Relaxed surfaces of Pr4N3 (R-3m)

Miller indices refer to the conventional cell with roughly a = 3.7 Å, c = 36.9 Å. A slab's termination, or an adsorbate's site, needn't be the most stable one. Unless it was free, the lattice is the bulk crystal's, which may come from another functional.

A (0001) slab (3 N and 4 Pr atoms, net moment 1.9 μB), relaxed in r2SCAN:
7
Lattice="3.6963 0 0 -1.8482 3.2011 0 0 0 24.2897" pbc="T T F"
Pr 0 0 7.789
N 1.848 1.067 9.015
Pr 0 2.134 10.704
N 0 0 12.145
Pr 1.848 1.067 13.585
N 0 2.134 15.275
Pr 0 0 16.501

A (0 1 -1 11) slab (15 N and 20 Pr atoms, net moment 4.5 μB), relaxed in r2SCAN:
35
Lattice="3.6963 0 0 1.8482 17.0968 0 0 0 26.2082" pbc="T T F"
Pr 1.848 7.064 7.766
N 3.696 8.518 8.047
Pr 1.848 10.505 8.42
N 3.696 12.235 8.691
Pr 1.848 13.95 8.89
Pr 3.696 0.383 8.958
N 3.696 16.01 9.16
Pr 3.696 4.651 10.028
N 1.848 6.299 10.075
Pr 3.696 8.263 10.613
N 1.848 10.033 10.798
Pr 3.696 11.862 11.173
N 1.848 13.757 11.323
Pr 3.696 15.464 11.57
Pr 1.848 2.383 12.296
N 3.696 4.092 12.391
Pr 1.848 6.016 12.823
N 3.696 7.822 13.104
Pr 1.848 9.629 13.386
N 3.696 11.552 13.818
Pr 1.848 13.261 13.913
Pr 3.696 0.18 14.638
N 1.848 1.887 14.885
Pr 3.696 3.782 15.035
N 1.848 5.612 15.41
Pr 3.696 7.381 15.595
N 1.848 9.345 16.134
Pr 3.696 10.993 16.18
N 1.848 16.731 17.048
Pr 1.848 1.694 17.318
Pr 3.696 15.261 17.25
N 3.696 3.409 17.517
Pr 1.848 5.139 17.788
N 3.696 7.126 18.161
Pr 1.848 8.58 18.442

A (01-18) slab (12 N and 16 Pr atoms, net moment 2.6 μB), relaxed in r2SCAN:
28
Lattice="3.6963 0 0 0 15.0799 0 0 0 23.8127" pbc="T T F"
Pr 0 3.444 7.721
Pr 0 7.991 8.022
N 1.848 1.996 8.091
N 1.848 9.523 8.098
Pr 0 11.516 8.134
Pr 0 15.016 8.12
N 1.848 13.308 8.157
Pr 1.848 1.846 10.542
N 0 7.666 10.468
N 0 11.443 10.55
N 0 0.117 10.592
Pr 1.848 6.026 10.617
Pr 1.848 9.657 10.627
Pr 1.848 13.283 10.65
N 1.848 5.903 13.221
Pr 0 7.816 13.162
Pr 0 11.443 13.185
Pr 0 15.074 13.196
Pr 0 4.174 13.271
N 1.848 9.657 13.263
N 1.848 13.433 13.345
N 0 4.023 15.721
Pr 1.848 6.084 15.693
N 0 7.792 15.655
Pr 1.848 9.584 15.679
N 0 11.577 15.715
Pr 1.848 13.109 15.791
Pr 1.848 2.576 16.092

A (01-15) slab (12 N and 16 Pr atoms, net moment 3.5 μB), relaxed in r2SCAN:
28
Lattice="3.6963 0 0 1.8482 13.5277 0 0 0 26.8253" pbc="T T F"
Pr 3.696 3.776 7.807
N 1.848 2.433 8.391
Pr 3.696 0.47 8.832
N 3.696 12.338 9.2
Pr 1.848 10.583 9.501
N 3.696 8.675 9.867
Pr 1.848 7.137 10.027
Pr 1.848 2.818 10.83
N 3.696 1.129 11.233
Pr 3.696 12.789 11.642
N 1.848 10.982 11.898
Pr 3.696 9.256 12.317
N 1.848 7.287 12.556
Pr 3.696 5.747 13.052
Pr 3.696 1.468 13.774
N 3.696 13.456 14.269
Pr 1.848 11.488 14.509
N 3.696 9.761 14.927
Pr 1.848 7.954 15.184
N 3.696 6.086 15.592
Pr 1.848 4.397 15.995
Pr 1.848 0.078 16.798
N 1.848 12.068 16.958
Pr 3.696 10.16 17.324
N 1.848 8.405 17.625
Pr 3.696 6.745 17.993
N 1.848 4.782 18.435
Pr 3.696 3.439 19.019
